Relaxed structures from a DFT study of a free-standing (100) film of 2 cation layers cut from monoclinic (P21/c) ZrO2; bare

They can include metastable forms, forms that only their symmetry keeps from distorting, and reference structures, such as a clean host or a free molecule. Many lattices were held, and may come from another functional. Learned potentials proposed many of the starting structures, and made any amorphous part.

A film (8 O and 4 Zr atoms), relaxed in r2SCAN+rVV10:
12
Lattice="5.2336 0 0 0 5.2913 0 0 0 18.2" pbc="T T F"
O 0.98 1.335 6.995
O 1.626 3.981 6.995
Zr 2.214 0.269 8.041
Zr 0.393 2.914 8.042
O 3.868 1.54 8.669
O 3.972 4.186 8.669
O 1.355 1.718 9.531
O 1.252 4.364 9.531
Zr 4.831 0.341 10.158
Zr 3.01 2.987 10.158
O 4.243 1.921 11.205
O 3.598 4.566 11.205
